Relaxed structures from a DFT study of S substituting for Ti at the coincidence interface of C54 TiSi2(001) with bcc Ta(110)

They can include metastable forms and reference structures, such as a clean host or a free molecule. Learned potentials proposed many of the starting structures, and made any amorphous part.

A periodic cell (SSi72Ta60Ti35), relaxed in r2SCAN with the first 33 atoms held:
168
Lattice="7.1153 4.1324 0 -7.2 12.3972 0 -0.6965 -0.1469 22.2986" pbc="T T T"
Ta 2.035 4.507 18.835
Ta 0.564 1.54 19.219
Ta -2.115 6.433 19.221
Ta 0.659 7.025 19.24
Ta 3.507 7.469 19.218
Ta -0.79 9.544 19.167
Ta -2.353 11.867 19.162
Ta -3.794 14.383 19.241
Ta -1.022 14.981 19.207
Ta -0.773 4.052 19.287
Ta 4.842 4.965 19.277
Ta -3.633 8.828 19.296
Ta 0.491 12.584 19.294
Ta 2.095 10.055 19.424
Ta -5.242 11.346 19.424
Si 4.44 3.232 21.324
Si -0.367 5.791 21.334
Si -2.848 10.268 21.32
Si -0.292 11.151 21.319
Si 2.057 1.671 21.457
Si -0.278 2.968 21.527
Ti 2.036 4.512 21.451
Si 4.355 6.055 21.519
Si -3.042 7.256 21.472
Si 2.013 7.353 21.452
Si -0.079 14.169 21.454
Ti -0.282 0.277 21.595
Ti -2.762 4.611 21.595
Ti -0.439 8.493 21.567
Ti -2.695 12.928 21.564
Ti -5.122 8.642 21.68
Si 1.973 9.988 21.915
Si -5.097 11.433 21.916
Si 3.972 3.982 1.295
Si 1.481 5.314 1.299
Ti -0.868 6.696 1.338
Ti -0.881 14.996 1.31
Ti 1.568 2.561 1.392
Si -0.783 3.953 1.381
Si 6.234 5.353 1.363
Ti 3.884 6.736 1.389
Si 1.532 8.1 1.379
Si -0.94 9.428 1.379
Si -0.811 12.249 1.361
Si -3.277 13.585 1.378
Si -3.209 8.107 1.487
Si 3.894 9.443 1.52
Ti -3.171 10.82 1.532
Ti 1.419 10.856 1.526
Si -5.644 12.25 1.516
Si 1.457 13.576 1.468
Ti -0.848 2.578 3.54
Ti 3.915 2.595 3.504
Si 1.566 3.989 3.499
Si 6.318 3.974 3.483
Si -0.893 5.313 3.531
Si 3.848 5.306 3.48
Ti 1.504 6.697 3.506
Si -0.826 8.1 3.545
Si -0.907 13.597 3.484
Si 1.509 1.219 3.578
Ti -3.229 6.701 3.611
Si 3.922 8.082 3.585
Si -3.259 9.432 3.638
Si 1.47 9.407 3.585
Ti -5.607 10.839 3.59
Ti -0.86 10.84 3.558
Si 1.545 12.241 3.596
Si -3.217 12.255 3.579
Si 2.675 3.238 5.647
Ti 5.08 4.654 5.611
Si 2.732 6.026 5.619
Si -6.882 11.578 5.618
Si -2.065 14.246 5.608
Si 0.375 1.919 5.701
Si -2.085 3.248 5.707
Ti 0.341 4.622 5.658
Si -1.987 5.989 5.739
Si -4.47 7.393 5.681
Si 0.285 7.367 5.695
Ti 2.699 8.76 5.718
Si 0.357 10.124 5.734
Si -4.407 10.165 5.722
Si -2.108 11.487 5.712
Ti -4.464 12.901 5.678
Ti 0.285 12.891 5.654
Ti -2.053 8.73 5.779
Si 5.114 3.212 7.644
Si 0.255 14.364 7.647
Ti 0.352 0.5 7.844
Si 2.764 1.899 7.813
Ti 2.596 4.647 7.766
Si 0.301 6.036 7.76
Si 5.102 6.006 7.785
Si 2.594 7.275 7.812
Ti -4.312 8.761 7.824
Si 2.702 10.229 7.779
Si -4.495 11.535 7.83
Si 0.288 11.526 7.807
Si 0.23 3.252 7.899
Si -1.915 7.24 7.898
Si -1.966 10.165 7.934
Ti -2.071 12.922 7.85
Ti -2.106 4.608 7.966
Ti 0.394 8.74 8.035
Si 4.011 3.866 9.577
Si -5.787 9.566 9.58
Si 2.697 8.762 9.765
Ti 1.478 2.322 9.926
Ti 3.879 6.528 9.931
Ti -3.204 11.162 9.933
Ti -0.909 14.982 9.855
Ti 1.547 11.04 9.95
Si 6.108 5.206 10.067
Si -2.814 6.658 10.076
Si -5.696 12.057 10.131
Si -0.704 12.372 10.115
Si -3.228 13.801 10.137
Si -0.84 3.863 10.178
Si -0.861 9.77 10.212
Si 1.93 4.804 10.389
S 0.083 7.38 10.473
Si -3.722 8.807 10.513
Ta -2.93 4.876 12.05
Ta 4.141 3.558 12.084
Ta -5.825 9.896 12.109
Ta -0.132 5.567 12.174
Ta 1.315 8.622 12.174
Ta -1.476 2.443 12.255
Ta -1.577 7.962 12.257
Ta -0.17 11.031 12.339
Ta -7.274 12.372 12.295
Ta -4.455 12.924 12.261
Ta -1.635 13.476 12.319
Ta 1.312 3.122 12.424
Ta 2.746 6.131 12.418
Ta -4.384 7.308 12.445
Ta -2.972 10.375 12.469
Ta 0.604 7.04 14.535
Ta 0.6 1.454 14.626
Ta -0.803 3.997 14.565
Ta 2.056 4.535 14.583
Ta 4.882 5.072 14.551
Ta -2.229 6.43 14.578
Ta 3.506 7.615 14.589
Ta -0.837 9.475 14.647
Ta -5.173 11.367 14.601
Ta 0.572 12.522 14.621
Ta -3.736 14.435 14.564
Ta -0.905 14.987 14.607
Ta -3.713 8.91 14.685
Ta 1.989 10.021 14.66
Ta -2.307 11.97 14.658
Ta 1.297 2.946 16.849
Ta 2.797 6.092 16.837
Ta -1.51 2.453 16.906
Ta 4.177 3.531 16.868
Ta -2.922 4.942 16.889
Ta -0.106 5.508 16.865
Ta -1.52 7.949 16.897
Ta 1.333 8.556 16.919
Ta -3.027 10.414 16.928
Ta -0.126 11.005 16.927
Ta -7.315 12.352 16.893
Ta -4.475 12.859 16.921
Ta -1.616 13.47 16.887
Ta -4.408 7.4 16.974
Ta -5.857 9.888 16.965

A periodic cell (SSi72Ta60Ti35), relaxed in r2SCAN with the first 33 atoms held:
168
Lattice="7.1153 4.1324 0 -7.2 12.3972 0 -0.6965 -0.1469 22.2986" pbc="T T T"
Ta 2.035 4.507 18.835
Ta 0.564 1.54 19.219
Ta -2.115 6.433 19.221
Ta 0.659 7.025 19.24
Ta 3.507 7.469 19.218
Ta -0.79 9.544 19.167
Ta -2.353 11.867 19.162
Ta -3.794 14.383 19.241
Ta -1.022 14.981 19.207
Ta -0.773 4.052 19.287
Ta 4.842 4.965 19.277
Ta -3.633 8.828 19.296
Ta 0.491 12.584 19.294
Ta 2.095 10.055 19.424
Ta -5.242 11.346 19.424
Si 4.44 3.232 21.324
Si -0.367 5.791 21.334
Si -2.848 10.268 21.32
Si -0.292 11.151 21.319
Si 2.057 1.671 21.457
Si -0.278 2.968 21.527
Ti 2.036 4.512 21.451
Si 4.355 6.055 21.519
Si -3.042 7.256 21.472
Si 2.013 7.353 21.452
Si -0.079 14.169 21.454
Ti -0.282 0.277 21.595
Ti -2.762 4.611 21.595
Ti -0.439 8.493 21.567
Ti -2.695 12.928 21.564
Ti -5.122 8.642 21.68
Si 1.973 9.988 21.915
Si -5.097 11.433 21.916
Si 3.965 3.991 1.314
Si 1.475 5.314 1.304
Ti -0.872 6.695 1.329
Ti -0.884 15.013 1.321
Ti 1.56 2.572 1.414
Si -0.786 3.952 1.387
Si 6.223 5.347 1.379
Ti 3.876 6.738 1.394
Si 1.52 8.107 1.378
Si -0.945 9.439 1.362
Si -0.816 12.275 1.365
Si -3.284 13.609 1.385
Si -3.216 8.122 1.481
Si 3.893 9.449 1.518
Ti -3.172 10.847 1.532
Ti 1.413 10.876 1.519
Si -5.639 12.266 1.526
Si 1.454 13.598 1.472
Ti 3.892 2.611 3.536
Si 1.541 4.004 3.543
Si 6.323 3.975 3.526
Si -0.911 5.315 3.54
Si 3.825 5.312 3.499
Ti 1.495 6.705 3.504
Si -0.854 8.099 3.506
Ti -0.906 10.862 3.528
Si -0.938 13.61 3.501
Si 1.488 1.218 3.612
Ti -0.869 2.583 3.556
Ti -3.267 6.721 3.597
Si 3.9 8.097 3.582
Si 1.444 9.429 3.565
Si -3.311 9.457 3.615
Ti -5.646 10.855 3.609
Si -3.257 12.286 3.6
Si 1.501 12.263 3.607
Ti 5.062 4.667 5.631
Si -2.095 14.237 5.635
Si 0.344 1.919 5.723
Si 2.657 3.264 5.688
Ti 0.307 4.671 5.743
Si -2.018 6.022 5.696
Si 2.699 6.066 5.663
Si -4.491 7.425 5.705
Si 0.262 7.396 5.654
Si 5.004 7.403 5.706
Ti -2.06 8.784 5.681
Ti 2.655 8.786 5.698
Si -4.403 10.179 5.74
Si 0.306 10.202 5.663
Si -2.137 11.513 5.724
Ti 0.267 12.934 5.697
Si 0.22 15.643 5.721
Ti -4.496 12.886 5.756
Si 5.135 3.199 7.645
Ti 2.518 4.694 7.817
Si 5.049 6.048 7.783
Si 0.186 6.164 7.848
Si -2.097 7.366 7.779
Si 2.58 7.367 7.836
Ti 0.306 8.872 7.796
Si 2.723 10.216 7.797
Si 0.249 11.558 7.84
Ti 0.331 0.507 7.88
Si 2.714 1.917 7.856
Si 0.198 3.246 7.918
Ti -2.149 4.623 7.949
Ti -4.371 8.762 7.902
Si -2.048 10.221 7.855
Si -4.424 11.446 7.946
Ti -2.084 12.934 7.926
Si 0.34 14.27 7.855
Si 4.064 4.014 9.553
Si 2.972 8.88 9.846
Ti 1.55 10.916 9.929
Ti -0.956 15.068 9.875
Ti 1.399 2.318 9.97
Si -1.161 6.01 10.031
Ti 3.865 6.559 9.98
Ti 1.047 7.15 9.975
Si -0.323 12.632 10.021
Si 6.107 5.235 10.127
Si -2.892 7.682 10.091
Si -5.679 12.042 10.071
Si -3.324 14.006 10.133
Si -0.911 3.695 10.192
Si -2.573 11.754 10.232
S -4.576 9.211 10.305
Si -0.571 9.341 10.253
Si 1.959 4.757 10.501
Ta 4.226 3.625 12.089
Ta -5.97 9.871 12.135
Ta -2.969 10.193 12.136
Ta -2.794 4.888 12.191
Ta -1.354 7.806 12.188
Ta 1.453 8.645 12.214
Ta -0.155 11.011 12.227
Ta -4.382 12.852 12.21
Ta -1.615 13.463 12.244
Ta 0.008 5.417 12.283
Ta -4.345 7.394 12.295
Ta -7.194 12.365 12.289
Ta -1.418 2.423 12.363
Ta 1.449 3.031 12.516
Ta 2.805 6.144 12.498
Ta -2.274 11.878 14.544
Ta -0.743 3.967 14.64
Ta 4.94 5.038 14.595
Ta -2.177 6.433 14.58
Ta 0.666 7.037 14.589
Ta 3.563 7.623 14.642
Ta -3.669 8.892 14.57
Ta -0.8 9.457 14.571
Ta 2.048 10.03 14.594
Ta -5.13 11.314 14.58
Ta 0.586 12.48 14.569
Ta -3.676 14.363 14.556
Ta -0.859 14.933 14.578
Ta 0.653 1.394 14.66
Ta 2.114 4.499 14.651
Ta -1.489 2.429 16.935
Ta 1.333 2.907 16.869
Ta 4.215 3.497 16.871
Ta -2.901 4.951 16.913
Ta -0.079 5.504 16.89
Ta 2.824 6.087 16.868
Ta -4.385 7.397 16.938
Ta -1.492 7.951 16.872
Ta 1.36 8.578 16.919
Ta -5.837 9.851 16.936
Ta -3.002 10.383 16.875
Ta -0.114 10.998 16.892
Ta -7.286 12.315 16.902
Ta -4.443 12.817 16.912
Ta -1.6 13.428 16.857

A periodic cell (SSi72Ta60Ti35), relaxed in r2SCAN with the first 33 atoms held:
168
Lattice="7.1153 4.1324 0 -7.2 12.3972 0 -0.6965 -0.1469 22.2986" pbc="T T T"
Ta 2.035 4.507 18.835
Ta 0.564 1.54 19.219
Ta -2.115 6.433 19.221
Ta 0.659 7.025 19.24
Ta 3.507 7.469 19.218
Ta -0.79 9.544 19.167
Ta -2.353 11.867 19.162
Ta -3.794 14.383 19.241
Ta -1.022 14.981 19.207
Ta -0.773 4.052 19.287
Ta 4.842 4.965 19.277
Ta -3.633 8.828 19.296
Ta 0.491 12.584 19.294
Ta 2.095 10.055 19.424
Ta -5.242 11.346 19.424
Si 4.44 3.232 21.324
Si -0.367 5.791 21.334
Si -2.848 10.268 21.32
Si -0.292 11.151 21.319
Si 2.057 1.671 21.457
Si -0.278 2.968 21.527
Ti 2.036 4.512 21.451
Si 4.355 6.055 21.519
Si -3.042 7.256 21.472
Si 2.013 7.353 21.452
Si -0.079 14.169 21.454
Ti -0.282 0.277 21.595
Ti -2.762 4.611 21.595
Ti -0.439 8.493 21.567
Ti -2.695 12.928 21.564
Ti -5.122 8.642 21.68
Si 1.973 9.988 21.915
Si -5.097 11.433 21.916
Si 3.988 4.004 1.295
Si 1.494 5.333 1.289
Ti -0.853 6.721 1.327
Ti -0.866 15.029 1.314
Ti 1.583 2.582 1.391
Si -0.766 3.975 1.376
Si 6.243 5.376 1.369
Ti 3.896 6.76 1.388
Si 1.538 8.127 1.37
Si -0.921 9.465 1.364
Si -0.795 12.291 1.357
Si -3.265 13.615 1.38
Si -3.199 8.139 1.487
Si 3.911 9.473 1.519
Ti -3.151 10.856 1.531
Ti 1.435 10.893 1.519
Si -5.624 12.276 1.52
Si 1.473 13.613 1.473
Ti -0.827 2.608 3.543
Ti 3.939 2.628 3.511
Si 1.6 4.016 3.481
Si 6.343 4.009 3.504
Si -0.888 5.345 3.515
Si 3.877 5.329 3.485
Ti 1.536 6.722 3.479
Si -0.826 8.142 3.508
Ti -0.846 10.887 3.53
Si -0.898 13.64 3.493
Si 1.535 1.241 3.588
Ti -3.203 6.734 3.611
Si 3.955 8.12 3.586
Si 1.507 9.446 3.563
Si -3.242 9.476 3.641
Ti -5.596 10.877 3.607
Si -3.196 12.3 3.586
Si 1.57 12.28 3.592
Si 2.703 3.295 5.647
Ti 0.359 4.646 5.605
Ti 5.104 4.703 5.645
Si 2.764 6.084 5.609
Si 0.335 7.469 5.587
Ti 0.325 12.965 5.648
Si -2.05 14.32 5.635
Si 0.398 1.946 5.712
Si -2.048 3.287 5.732
Si -4.424 7.436 5.697
Ti 2.731 8.81 5.715
Si -4.368 10.23 5.726
Si 0.391 10.225 5.656
Si -6.848 11.633 5.662
Si -2.068 11.552 5.707
Ti -4.425 12.975 5.715
Si -1.952 6.051 5.781
Ti -2.011 8.796 5.761
Si 0.296 6.103 7.561
Si 5.214 3.301 7.677
Si 0.343 14.39 7.678
Si 2.632 2.04 7.835
Si 0.291 3.271 7.819
Ti 2.579 4.742 7.763
Si 5.152 6.056 7.843
Si 2.594 7.346 7.827
Ti -4.254 8.804 7.812
Ti 0.39 8.871 7.78
Si 2.78 10.269 7.817
Si 0.338 11.562 7.78
Si -1.889 10.244 7.906
Si -4.434 11.602 7.865
Ti -2.046 12.968 7.857
Ti 0.364 0.566 7.976
Ti -2.066 4.65 8.01
Si -1.946 7.355 8.032
Si 3.745 3.546 9.531
Si -5.773 9.373 9.608
Ti 0.522 6.986 9.823
Si 2.652 8.756 9.823
Ti -0.898 14.902 9.841
Ti -3.139 11.07 9.949
Ti 3.833 6.557 9.967
Ti 1.556 11.007 9.956
Si 5.713 4.924 10.117
Si -5.636 11.72 10.145
Si -0.718 12.288 10.103
Si -0.66 9.433 10.201
Si -3.18 13.673 10.164
Si -1.033 4.029 10.28
Si -2.038 6.298 10.345
Si 1.83 4.763 10.374
Si -3.537 8.591 10.389
S 0.88 1.567 10.631
Ta 4.177 3.557 12.077
Ta -5.871 9.759 12.132
Ta -2.974 4.799 12.227
Ta -0.124 5.477 12.245
Ta 1.299 8.546 12.161
Ta -1.502 2.387 12.265
Ta -1.475 7.905 12.275
Ta -0.189 10.95 12.298
Ta -7.309 12.254 12.292
Ta -4.479 12.825 12.252
Ta -1.664 13.385 12.327
Ta 1.348 3.07 12.37
Ta 2.71 6.077 12.423
Ta -4.348 7.258 12.404
Ta -3.025 10.28 12.465
Ta -3.756 14.393 14.55
Ta 0.598 1.431 14.613
Ta -0.8 3.957 14.591
Ta 2.053 4.51 14.608
Ta 4.881 5.03 14.568
Ta -2.232 6.401 14.613
Ta 0.603 7.012 14.576
Ta 3.495 7.571 14.616
Ta -0.848 9.45 14.633
Ta 1.978 9.986 14.639
Ta -5.192 11.326 14.598
Ta 0.543 12.463 14.609
Ta -0.925 14.935 14.604
Ta -3.738 8.871 14.668
Ta -2.33 11.921 14.651
Ta 2.792 6.076 16.849
Ta -1.51 2.428 16.916
Ta 1.295 2.923 16.851
Ta 4.175 3.508 16.859
Ta -2.931 4.929 16.916
Ta -0.114 5.489 16.875
Ta -1.524 7.939 16.904
Ta 1.327 8.553 16.926
Ta -3.041 10.4 16.92
Ta -0.134 10.996 16.92
Ta -7.318 12.327 16.888
Ta -4.484 12.842 16.919
Ta -1.628 13.449 16.887
Ta -4.413 7.385 16.974
Ta -5.869 9.866 16.957

A periodic cell (SSi72Ta60Ti35), relaxed in r2SCAN with the first 33 atoms held:
168
Lattice="7.1153 4.1324 0 -7.2 12.3972 0 -0.6965 -0.1469 22.2986" pbc="T T T"
Ta 2.035 4.507 18.835
Ta 0.564 1.54 19.219
Ta -2.115 6.433 19.221
Ta 0.659 7.025 19.24
Ta 3.507 7.469 19.218
Ta -0.79 9.544 19.167
Ta -2.353 11.867 19.162
Ta -3.794 14.383 19.241
Ta -1.022 14.981 19.207
Ta -0.773 4.052 19.287
Ta 4.842 4.965 19.277
Ta -3.633 8.828 19.296
Ta 0.491 12.584 19.294
Ta 2.095 10.055 19.424
Ta -5.242 11.346 19.424
Si 4.44 3.232 21.324
Si -0.367 5.791 21.334
Si -2.848 10.268 21.32
Si -0.292 11.151 21.319
Si 2.057 1.671 21.457
Si -0.278 2.968 21.527
Ti 2.036 4.512 21.451
Si 4.355 6.055 21.519
Si -3.042 7.256 21.472
Si 2.013 7.353 21.452
Si -0.079 14.169 21.454
Ti -0.282 0.277 21.595
Ti -2.762 4.611 21.595
Ti -0.439 8.493 21.567
Ti -2.695 12.928 21.564
Ti -5.122 8.642 21.68
Si 1.973 9.988 21.915
Si -5.097 11.433 21.916
Si 3.978 3.967 1.282
Si 1.49 5.304 1.29
Ti -0.853 6.685 1.337
Ti -0.873 14.985 1.308
Ti 1.576 2.55 1.387
Si -0.772 3.946 1.374
Si 6.245 5.343 1.361
Ti 3.894 6.731 1.384
Si 1.544 8.099 1.369
Si -0.921 9.419 1.387
Si -0.797 12.241 1.352
Si -3.267 13.57 1.379
Si -3.2 8.095 1.488
Si 3.901 9.441 1.523
Ti -3.16 10.809 1.529
Ti 1.431 10.854 1.528
Si -5.639 12.234 1.518
Si 1.468 13.564 1.478
Ti -0.81 2.562 3.526
Ti 3.953 2.578 3.491
Si 1.597 3.974 3.483
Si 6.352 3.959 3.479
Si -0.866 5.296 3.537
Si 3.891 5.286 3.465
Ti 1.54 6.682 3.483
Si -0.791 8.085 3.535
Si -0.867 13.581 3.486
Si 1.551 1.201 3.571
Ti -3.188 6.69 3.628
Si 3.964 8.065 3.583
Si -3.221 9.421 3.641
Si 1.514 9.396 3.575
Ti -5.567 10.823 3.6
Ti -0.823 10.836 3.552
Si -3.178 12.242 3.58
Si 1.597 12.224 3.614
Si 2.706 3.187 5.607
Ti 5.104 4.619 5.609
Si 2.787 6.004 5.566
Si -6.857 11.541 5.612
Si -2.038 14.211 5.603
Si 0.384 1.87 5.688
Si -2.04 3.209 5.714
Ti 0.376 4.577 5.658
Si -4.41 7.361 5.745
Si 0.369 7.359 5.662
Ti 2.758 8.749 5.704
Si -4.358 10.133 5.748
Si 0.42 10.134 5.696
Si -2.07 11.458 5.725
Ti -4.439 12.86 5.684
Ti 0.324 12.87 5.661
Si -1.952 5.984 5.767
Ti -1.988 8.736 5.757
Si 5.13 3.171 7.642
Ti 2.635 4.582 7.689
Si 0.415 5.969 7.712
Si 2.729 7.228 7.718
Si 0.312 14.338 7.651
Ti 0.374 0.456 7.823
Si 2.794 1.859 7.8
Si 0.227 3.153 7.841
Si 5.007 5.933 7.838
Si 0.372 11.496 7.825
Si -1.815 7.34 7.874
Ti -4.235 8.737 7.88
Ti 0.473 8.752 7.874
Si 2.801 10.141 7.859
Si -4.434 11.5 7.869
Ti -2.022 12.889 7.856
Ti -1.983 4.569 7.99
Si -1.871 10.145 7.952
Si 4.029 3.927 9.567
Si -5.813 9.471 9.597
Ti -0.911 14.923 9.843
Ti 1.479 2.262 9.894
Si 6.168 5.124 9.996
Si -2.904 6.752 9.981
Ti -0.314 6.752 9.964
Si 1.959 8.247 9.954
Ti 1.606 10.869 9.996
Ti -3.079 11.149 9.989
Si -5.694 12.011 10.123
Si -0.668 12.269 10.096
Si -3.26 13.815 10.119
Si -0.411 4.081 10.216
Si -0.66 9.408 10.223
Si 1.889 4.802 10.324
S 4.228 7.555 10.299
Si -3.774 8.856 10.595
Ta 4.083 3.538 12.056
Ta -5.931 9.898 12.119
Ta -1.453 2.521 12.169
Ta -2.97 5.078 12.156
Ta 2.716 6.297 12.167
Ta -4.514 12.945 12.246
Ta -1.634 7.936 12.257
Ta 1.143 8.636 12.309
Ta -0.295 10.997 12.32
Ta -7.345 12.389 12.271
Ta -1.69 13.446 12.286
Ta 1.288 3.131 12.388
Ta -0.097 5.559 12.4
Ta -4.502 7.376 12.517
Ta -3.101 10.4 12.563
Ta 2.045 4.599 14.545
Ta 4.854 5.115 14.483
Ta 3.444 7.614 14.537
Ta -3.784 14.475 14.546
Ta 0.565 1.485 14.599
Ta -0.851 4.005 14.578
Ta -2.275 6.455 14.624
Ta 0.579 7.078 14.619
Ta -5.242 11.406 14.608
Ta 0.484 12.536 14.632
Ta -0.959 15.015 14.577
Ta -3.785 8.921 14.721
Ta -0.907 9.498 14.671
Ta 1.942 10.046 14.701
Ta -2.366 12.012 14.675
Ta 1.273 2.962 16.841
Ta 4.151 3.564 16.839
Ta 2.786 6.108 16.823
Ta -1.53 2.462 16.884
Ta -2.949 4.941 16.901
Ta -0.12 5.509 16.878
Ta -1.561 7.956 16.924
Ta 1.308 8.569 16.941
Ta -3.061 10.438 16.943
Ta -0.161 11.025 16.942
Ta -7.337 12.37 16.88
Ta -4.502 12.883 16.918
Ta -1.643 13.499 16.884
Ta -4.441 7.405 16.995
Ta -5.891 9.908 16.97

A periodic cell (SSi72Ta60Ti35), relaxed in r2SCAN with the first 33 atoms held:
168
Lattice="7.1153 4.1324 0 -7.2 12.3972 0 -0.6965 -0.1469 22.2986" pbc="T T T"
Ta 2.035 4.507 18.835
Ta 0.564 1.54 19.219
Ta -2.115 6.433 19.221
Ta 0.659 7.025 19.24
Ta 3.507 7.469 19.218
Ta -0.79 9.544 19.167
Ta -2.353 11.867 19.162
Ta -3.794 14.383 19.241
Ta -1.022 14.981 19.207
Ta -0.773 4.052 19.287
Ta 4.842 4.965 19.277
Ta -3.633 8.828 19.296
Ta 0.491 12.584 19.294
Ta 2.095 10.055 19.424
Ta -5.242 11.346 19.424
Si 4.44 3.232 21.324
Si -0.367 5.791 21.334
Si -2.848 10.268 21.32
Si -0.292 11.151 21.319
Si 2.057 1.671 21.457
Si -0.278 2.968 21.527
Ti 2.036 4.512 21.451
Si 4.355 6.055 21.519
Si -3.042 7.256 21.472
Si 2.013 7.353 21.452
Si -0.079 14.169 21.454
Ti -0.282 0.277 21.595
Ti -2.762 4.611 21.595
Ti -0.439 8.493 21.567
Ti -2.695 12.928 21.564
Ti -5.122 8.642 21.68
Si 1.973 9.988 21.915
Si -5.097 11.433 21.916
Si 3.968 3.996 1.303
Si 1.476 5.319 1.294
Ti -0.874 6.698 1.332
Si -0.81 12.267 1.342
Ti -0.884 15.013 1.304
Ti 1.563 2.57 1.393
Si -0.785 3.958 1.387
Si 6.226 5.359 1.368
Ti 3.878 6.741 1.391
Si 1.523 8.102 1.374
Si -0.942 9.435 1.357
Si -3.279 13.604 1.373
Si -3.219 8.111 1.488
Si 3.89 9.448 1.522
Ti -3.169 10.831 1.528
Ti 1.415 10.868 1.512
Si -5.645 12.261 1.516
Si 1.454 13.59 1.464
Ti 3.891 2.608 3.509
Si 1.549 4.001 3.499
Si 6.303 3.982 3.499
Si -0.924 5.322 3.534
Si 3.828 5.316 3.495
Ti 1.492 6.701 3.496
Si -0.857 8.116 3.517
Ti -0.884 10.86 3.507
Si -0.934 13.613 3.464
Si 1.484 1.23 3.575
Ti -0.871 2.588 3.553
Ti -3.241 6.711 3.614
Si 3.909 8.097 3.595
Si -3.27 9.443 3.638
Si 1.465 9.415 3.556
Ti -5.627 10.85 3.591
Si -3.239 12.273 3.567
Si 1.541 12.253 3.581
Ti 5.065 4.677 5.629
Si 0.271 7.4 5.616
Si 0.333 10.189 5.632
Si -6.885 11.577 5.643
Ti 0.278 12.927 5.62
Si -2.075 14.271 5.59
Si 0.352 1.926 5.715
Si 2.65 3.266 5.66
Ti 0.308 4.626 5.655
Si 2.702 6.057 5.65
Si -4.491 7.401 5.701
Si 4.999 7.398 5.729
Ti 2.665 8.778 5.72
Si -4.419 10.168 5.722
Si -2.104 11.504 5.68
Ti -4.481 12.923 5.662
Si -2.029 6.007 5.79
Ti -2.062 8.75 5.78
Si 0.254 6.069 7.644
Si 5.083 3.223 7.656
Si 0.287 11.503 7.724
Si 0.176 14.296 7.668
Si 2.746 1.914 7.809
Ti 2.544 4.677 7.813
Si 5.043 6.016 7.819
Ti 0.307 8.838 7.779
Si 2.623 10.229 7.846
Si -4.445 11.572 7.754
Ti -2.078 12.924 7.821
Ti 0.324 0.514 7.862
Si 0.185 3.263 7.902
Si 2.55 7.347 7.862
Ti -4.324 8.76 7.863
Si -1.956 10.235 7.883
Ti -2.2 4.633 8.029
Si -2.126 7.282 8.036
Si 3.993 3.881 9.601
Si -5.61 10.022 9.556
Ti 1.479 2.373 9.922
Ti 0.684 7.001 9.871
Si 2.64 8.899 9.854
Ti -3.321 11.096 9.909
Ti -0.903 15.009 9.871
Ti 3.809 6.571 9.982
Si -0.983 12.377 10.019
Si 6.096 5.227 10.104
Si -0.896 3.847 10.215
Si -0.589 9.397 10.239
Si -5.771 12.244 10.211
Si -3.196 13.772 10.151
Si -1.888 6.197 10.314
Si -2.983 8.608 10.278
Si 1.904 4.777 10.482
S 1.543 12.03 10.5
Ta 4.16 3.532 12.105
Ta -5.747 9.938 12.124
Ta -2.901 4.774 12.188
Ta 1.381 8.523 12.179
Ta -0.052 11.041 12.19
Ta -1.464 2.399 12.316
Ta -0.079 5.458 12.253
Ta -4.188 7.265 12.307
Ta -1.389 7.862 12.278
Ta -4.396 12.885 12.296
Ta -1.55 13.469 12.303
Ta -2.878 10.321 12.397
Ta -7.287 12.355 12.354
Ta 1.351 3.045 12.491
Ta 2.745 6.079 12.504
Ta -0.78 3.956 14.626
Ta 2.071 4.493 14.639
Ta 4.9 5.031 14.596
Ta -2.203 6.409 14.602
Ta 0.63 7.026 14.583
Ta 3.523 7.596 14.639
Ta -3.665 8.89 14.618
Ta -0.78 9.485 14.599
Ta 2.045 10.025 14.597
Ta -5.122 11.343 14.609
Ta -2.266 11.936 14.609
Ta 0.618 12.488 14.566
Ta -3.699 14.387 14.582
Ta -0.862 14.946 14.619
Ta 0.629 1.413 14.668
Ta -1.504 2.43 16.935
Ta 1.31 2.918 16.876
Ta 4.192 3.502 16.88
Ta -2.914 4.939 16.916
Ta -0.1 5.505 16.892
Ta 2.804 6.083 16.861
Ta -4.382 7.4 16.941
Ta -1.497 7.954 16.891
Ta 1.345 8.576 16.917
Ta -2.995 10.398 16.905
Ta -0.1 11.007 16.901
Ta -7.299 12.322 16.91
Ta -4.458 12.83 16.933
Ta -1.597 13.442 16.879
Ta -5.829 9.868 16.951
